Relaxed structures: I-43m Li3NbO4(100) on C2/m AlNbO4(001)

1 cell of Li3NbO4(100) on 3 of AlNbO4(001), with [001] along [1-30]; the film is strained by +2.4% and −4.7% in the plane and +1.2% along its normal. The learned potential PET-MAD placed the film on the substrate, for up to three pairs of terminations. DFT then relaxed up to 6 Å on each side of the interface, with the rest of the substrate held and the rest of the film rigid, and the same atoms of each slab alone.

The interface (18 Al, 60 Li, 38 Nb and 152 O atoms), relaxed in r2SCAN+rVV10:
268
Lattice="-5.6323 -6.0536 0 5.6323 -6.0536 0 0 0 51.84" pbc="T T F"
O -1.879 -10.065 6.779
O 1.876 -10.065 6.779
O -0.001 -4.011 6.779
O -3.755 -7.833 6.913
O 0 -7.834 6.913
O 3.755 -7.834 6.913
O -1.877 -6.278 7.036
O 1.878 -6.278 7.036
O 0 -0.225 7.036
Al -1.877 -8.267 7.16
Al 1.878 -8.267 7.16
Al 0.001 -2.213 7.16
Nb -3.755 -5.75 7.426
Nb -0.001 -5.75 7.426
Nb 3.754 -5.75 7.426
O -1.879 -8.369 8.95
O 1.876 -8.369 8.95
O -0.001 -2.315 8.95
O -3.756 -5.618 9.215
O -0.001 -5.618 9.215
O 3.754 -5.618 9.215
Nb -1.88 -8.224 10.732
Nb 1.875 -8.224 10.732
Nb -0.003 -2.171 10.732
O -3.756 -7.699 10.931
O -0.002 -7.699 10.931
O 3.753 -7.699 10.931
Al -3.755 -5.762 11.066
Al 0 -5.762 11.066
Al 3.755 -5.762 11.066
O -1.879 -9.992 11.32
O 1.876 -9.992 11.32
O -1.877 -6.107 11.289
O 1.878 -6.106 11.289
O -0.001 -3.939 11.32
O 0.001 -0.053 11.289
O -1.877 -8.058 13.015
O 1.877 -8.058 13.015
O -3.755 -5.881 13.046
O 0 -5.881 13.046
O 3.755 -5.881 13.046
O 0 -2.005 13.015
Al -1.877 -6.231 13.257
Al 1.877 -6.231 13.257
Al 0 -0.178 13.257
O 0 -10.35 13.425
O -1.877 -4.296 13.425
O 1.877 -4.296 13.425
Nb -1.877 -9.824 13.632
Nb 1.877 -9.824 13.632
Nb 0 -3.77 13.632
O -1.877 -6.386 15.083
O 1.877 -6.386 15.083
O 0 -0.332 15.083
O -1.877 -9.683 15.419
O 1.877 -9.683 15.419
O 0 -3.629 15.419
Nb -1.877 -6.245 16.87
Nb 1.877 -6.245 16.87
Nb 0 -0.191 16.87
O -3.755 -5.719 17.077
O 0 -5.719 17.077
O 3.755 -5.719 17.077
Al -1.877 -9.837 17.245
Al 1.877 -9.837 17.245
Al 0 -3.784 17.245
O 0 -10.188 17.456
O -1.877 -8.01 17.487
O 1.877 -8.01 17.487
O -1.877 -4.134 17.456
O 1.877 -4.134 17.456
O 0 -1.957 17.487
O -0.011 -0.027 19.12
O -1.888 -9.957 19.245
O 1.886 -9.963 19.206
O -1.867 -6.075 19.198
O 1.872 -6.07 19.22
O 0.001 -3.886 19.19
Al 0.005 -10.309 19.397
Al -1.872 -4.245 19.421
Al 1.868 -4.244 19.459
O -0.011 -8.391 19.566
O -1.884 -2.309 19.581
O 1.883 -2.284 19.605
Nb -0.003 -1.786 19.733
Nb 1.863 -7.853 19.804
Nb -1.866 -7.835 19.835
O 0.119 -10.594 21.193
O -1.76 -4.363 21.264
O 1.741 -4.276 21.296
O -0.068 -1.539 21.52
O 1.778 -7.807 21.582
O -1.784 -7.662 21.624
Nb -0.033 -10.627 22.964
Nb -1.858 -4.193 23.037
O 3.751 -4.909 23.091
Nb 1.87 -4.376 23.094
Al -0.396 -1.663 23.242
O 1.927 -9.967 23.333
O -0.092 -8.675 23.494
O 3.554 -8.155 23.489
Al 1.709 -7.899 23.451
Al -1.598 -7.678 23.484
O 1.245 -6.093 23.495
O 0.022 -3.409 23.524
O -1.766 -5.922 23.722
O -2.986 -8.72 23.81
O -5.261 -6.249 23.805
O 1.601 -7.819 25.353
Li 0.359 -5.909 25.381
O -1.247 -7.705 25.564
O 1.746 -4.407 25.591
O -1.134 -10.346 25.734
Li -2.671 -5.896 25.717
Li 3.188 -5.897 25.711
Li 0.127 -3.035 25.734
Li -5.242 -6.102 25.789
Li -2.509 -2.878 25.878
Nb -2.793 -8.941 26.006
O -4.088 -4.463 26.021
O -1.227 -4.397 26
O -1.132 -1.447 26.041
Nb 0.339 -9.114 26.058
O -3.988 -7.55 26.073
O -2.556 -9.067 27.878
O 0.232 -8.87 27.888
Nb -1.157 -4.641 27.855
Nb -1.164 -1.27 27.892
O 3.065 -6.08 28.013
O 0.222 -5.884 28.026
Li -3.88 -7.359 28.061
O -5.45 -6.052 28.118
O -2.521 -5.902 28.075
Li -4.073 -4.645 28.057
Li 1.759 -4.616 28.095
O 0.153 -2.977 28.126
O -2.507 -2.936 28.108
Li -1.217 -10.549 28.196
Li -1.182 -7.458 28.219
Li 1.528 -7.327 28.177
Li -2.497 -9.011 29.907
Li 0.15 -9.006 29.941
O -1.18 -4.329 30.026
O -1.172 -1.59 30.044
O -4.011 -7.572 30.12
O 1.675 -7.556 30.133
Li -2.693 -6.03 30.099
Li 0.34 -6.019 30.121
Li -5.28 -5.927 30.11
Li 2.931 -5.932 30.122
O -3.969 -4.396 30.114
O 1.613 -4.413 30.122
O -1.181 -10.496 30.232
O -1.168 -7.517 30.231
Nb 2.847 -9.013 30.28
Nb 0.444 -2.96 30.281
Nb -1.179 -10.682 32.1
Nb -1.175 -7.341 32.099
O -2.564 -2.953 32.144
O 0.212 -2.962 32.143
O -2.491 -9.002 32.349
Li -4.087 -7.364 32.299
Li 1.74 -7.369 32.302
O -2.548 -6.076 32.266
O 0.201 -6.082 32.273
O -5.437 -5.893 32.264
O 3.079 -5.888 32.269
Li -3.902 -4.602 32.298
Li 1.536 -4.599 32.299
O 0.138 -9.02 32.35
Li -1.181 -4.468 32.409
Li -1.172 -1.447 32.408
Li -2.498 -2.953 34.157
Li 0.141 -2.962 34.156
O -1.184 -10.378 34.256
O -3.957 -7.555 34.345
O -1.169 -7.647 34.258
O 1.611 -7.566 34.346
Li -5.285 -6.043 34.326
Li 2.929 -6.034 34.328
Li -2.702 -5.926 34.328
Li 0.349 -5.935 34.329
O -4.028 -4.411 34.345
O 1.671 -4.405 34.348
Nb -2.793 -9.008 34.514
Nb 0.439 -9.012 34.513
O -1.182 -4.449 34.462
O -1.17 -1.463 34.461
Nb -1.179 -4.629 36.331
Nb -1.175 -1.287 36.33
O -2.564 -9.007 36.375
O 0.212 -9.016 36.375
Li -3.892 -7.369 36.533
Li 1.545 -7.364 36.53
O -5.431 -6.082 36.505
O 3.084 -6.076 36.498
O -2.553 -5.888 36.5
O 0.196 -5.893 36.496
Li -4.096 -4.599 36.531
Li 1.73 -4.602 36.53
Li -1.181 -10.521 36.64
Li -1.172 -7.501 36.64
O 0.138 -2.966 36.581
O -2.491 -2.948 36.58
Li -2.498 -9.007 38.388
Li 0.141 -9.015 38.388
O -1.184 -4.324 38.487
O -1.169 -1.594 38.489
O -4.021 -7.566 38.577
O 1.676 -7.555 38.576
Li -2.703 -6.034 38.559
Li 0.347 -6.043 38.557
Li -5.283 -5.935 38.56
Li 2.931 -5.926 38.56
O -3.962 -4.405 38.579
O 1.605 -4.411 38.577
O -1.182 -10.502 38.693
Nb 2.839 -9.008 38.745
O -1.17 -7.516 38.692
Nb 0.439 -2.959 38.744
Nb -1.179 -10.682 40.563
Nb -1.175 -7.341 40.562
O -2.564 -2.953 40.607
O 0.212 -2.962 40.606
O -2.552 -6.079 40.72
O 0.199 -6.079 40.725
O -5.435 -5.892 40.72
O 3.079 -5.891 40.724
O -2.49 -9.01 40.805
O 0.137 -9.014 40.804
Li -4.091 -7.366 40.763
Li 1.737 -7.362 40.765
Li -3.9 -4.604 40.76
Li 1.538 -4.606 40.761
Li -1.179 -4.488 40.833
Li -1.177 -1.427 40.829
Li -2.506 -2.956 42.565
Li 0.149 -2.959 42.565
O -1.178 -10.389 42.726
O -1.175 -7.637 42.725
O -3.969 -7.555 42.8
O 1.617 -7.558 42.801
Li -5.276 -6.041 42.776
Li 2.922 -6.035 42.785
Li -2.714 -5.931 42.779
Li 0.355 -5.936 42.785
O -4.016 -4.414 42.799
O 1.662 -4.413 42.803
O -1.18 -4.474 42.871
O -1.174 -1.441 42.873
Nb -2.806 -9.011 42.978
Nb 0.452 -9.013 42.978
Nb -1.177 -4.544 44.724
Nb -1.176 -1.375 44.727
O -2.579 -9.012 44.82
O 0.227 -9.016 44.821
Li -1.179 -10.581 44.952
Li -3.911 -7.363 45.001
Li -1.176 -7.439 44.95
Li 1.554 -7.36 44.994
O -5.449 -6.149 45.023
O 3.097 -6.147 45.014
O -2.538 -5.823 45.018
O 0.182 -5.828 45.012
Li -4.075 -4.601 45.001
Li 1.715 -4.6 44.998
O -2.445 -2.96 45.07
O 0.093 -2.964 45.07

The strained slab of I-43m Li3NbO4(100) alone (60 Li, 20 Nb and 80 O atoms), relaxed in r2SCAN+rVV10:
160
Lattice="-5.6323 -6.0536 0 5.6323 -6.0536 0 0 0 33.6" pbc="T T F"
O -1.175 -10.297 7.12
O -1.174 -7.72 7.114
O -3.914 -7.579 7.198
O 1.562 -7.579 7.198
Li -5.303 -5.997 7.234
Li -2.7 -5.951 7.235
Li 0.33 -5.963 7.234
Li 2.934 -6.005 7.239
O -4.07 -4.383 7.197
O 1.718 -4.381 7.202
Li -2.546 -2.953 7.19
Li 0.193 -2.953 7.196
O -1.178 -4.45 7.411
O -1.177 -1.459 7.412
Nb -2.718 -9.006 7.494
Nb 0.366 -9.008 7.495
O -2.587 -9.005 9.344
O 0.234 -9.007 9.345
Nb -1.178 -4.629 9.258
Nb -1.177 -1.278 9.258
O -5.433 -6.067 9.433
O 3.077 -6.068 9.431
O -2.556 -5.893 9.433
O 0.199 -5.894 9.432
Li -3.893 -7.351 9.473
Li 1.538 -7.352 9.475
Li -4.094 -4.61 9.474
Li 1.737 -4.609 9.467
O -2.503 -2.953 9.51
O 0.149 -2.954 9.508
Li -1.179 -10.543 9.605
Li -1.177 -7.47 9.608
Li -2.505 -9.005 11.345
Li 0.15 -9.009 11.346
O -1.178 -4.322 11.428
O -1.176 -1.585 11.427
O -4.024 -7.558 11.517
O 1.67 -7.557 11.517
Li -2.702 -6.025 11.499
Li 0.347 -6.027 11.498
Li -5.288 -5.934 11.499
Li 2.929 -5.93 11.498
O -3.963 -4.401 11.519
O 1.608 -4.402 11.517
O -1.18 -10.499 11.628
O -1.174 -7.513 11.628
Nb 2.843 -9.006 11.679
Nb 0.435 -2.954 11.677
Nb -1.179 -10.677 13.496
Nb -1.176 -7.336 13.495
O 0.211 -2.958 13.539
O -2.565 -2.948 13.54
O -2.492 -8.997 13.745
O 0.137 -9.015 13.746
Li -4.088 -7.359 13.695
Li 1.739 -7.364 13.698
O -2.549 -6.071 13.662
O 0.2 -6.077 13.669
O -5.438 -5.888 13.661
O 3.078 -5.883 13.665
Li -3.903 -4.597 13.694
Li 1.535 -4.594 13.695
Li -1.182 -4.463 13.805
Li -1.173 -1.442 13.805
Li 0.141 -2.957 15.552
Li -2.499 -2.948 15.553
O -1.185 -10.373 15.652
O -3.957 -7.55 15.741
O -1.17 -7.642 15.654
O 1.611 -7.561 15.742
Li -5.286 -6.038 15.722
Li 2.929 -6.029 15.724
Li -2.702 -5.921 15.724
Li 0.348 -5.93 15.725
O -4.028 -4.406 15.742
O 1.67 -4.4 15.744
Nb -2.794 -9.003 15.91
Nb 0.438 -9.007 15.909
O -1.183 -4.444 15.858
O -1.171 -1.458 15.857
Nb -1.179 -4.624 17.728
Nb -1.176 -1.282 17.726
O -2.565 -9.002 17.771
O 0.211 -9.011 17.771
Li -3.893 -7.364 17.929
Li 1.544 -7.359 17.926
O -5.432 -6.077 17.901
O 3.083 -6.071 17.894
O -2.554 -5.883 17.896
O 0.195 -5.888 17.892
Li -4.097 -4.594 17.927
Li 1.73 -4.597 17.926
Li -1.182 -10.516 18.036
Li -1.173 -7.496 18.036
O 0.137 -2.961 17.978
O -2.492 -2.943 17.976
Li -2.499 -9.002 19.784
Li 0.141 -9.01 19.784
O -1.185 -4.319 19.883
O -1.17 -1.589 19.885
O -4.022 -7.561 19.973
O 1.675 -7.55 19.973
Li -2.704 -6.029 19.955
Li 0.346 -6.038 19.953
Li -5.284 -5.93 19.956
Li 2.93 -5.921 19.956
O -3.962 -4.4 19.976
O 1.604 -4.406 19.973
O -1.183 -10.497 20.089
Nb 2.838 -9.003 20.141
O -1.171 -7.511 20.088
Nb 0.438 -2.954 20.14
Nb -1.179 -10.677 21.959
Nb -1.176 -7.336 21.958
O 0.211 -2.958 22.002
O -2.565 -2.948 22.003
O -2.553 -6.074 22.116
O 0.199 -6.074 22.121
O -5.436 -5.887 22.116
O 3.078 -5.886 22.12
O -2.491 -9.005 22.201
O 0.136 -9.009 22.2
Li -4.092 -7.361 22.159
Li 1.736 -7.357 22.161
Li -3.9 -4.599 22.156
Li 1.537 -4.601 22.157
Li -1.18 -4.483 22.229
Li -1.178 -1.422 22.225
Li -2.507 -2.951 23.961
Li 0.148 -2.954 23.962
O -1.178 -10.384 24.122
O -1.176 -7.632 24.122
O -3.97 -7.55 24.196
O 1.616 -7.553 24.197
Li -5.277 -6.036 24.172
Li 2.922 -6.03 24.181
Li -2.715 -5.926 24.176
Li 0.354 -5.931 24.181
O -4.017 -4.409 24.195
O 1.661 -4.408 24.199
O -1.181 -4.469 24.267
O -1.174 -1.436 24.269
Nb -2.807 -9.006 24.374
Nb 0.451 -9.008 24.374
Nb -1.178 -4.539 26.121
Nb -1.177 -1.37 26.123
O -2.58 -9.007 26.216
O 0.226 -9.011 26.217
Li -1.179 -10.576 26.348
Li -1.177 -7.434 26.346
Li -3.912 -7.358 26.397
Li 1.554 -7.355 26.39
O -5.45 -6.144 26.42
O 3.096 -6.142 26.41
O -2.538 -5.818 26.414
O 0.182 -5.823 26.408
Li -4.076 -4.596 26.397
Li 1.714 -4.595 26.394
O -2.445 -2.955 26.466
O 0.093 -2.959 26.466
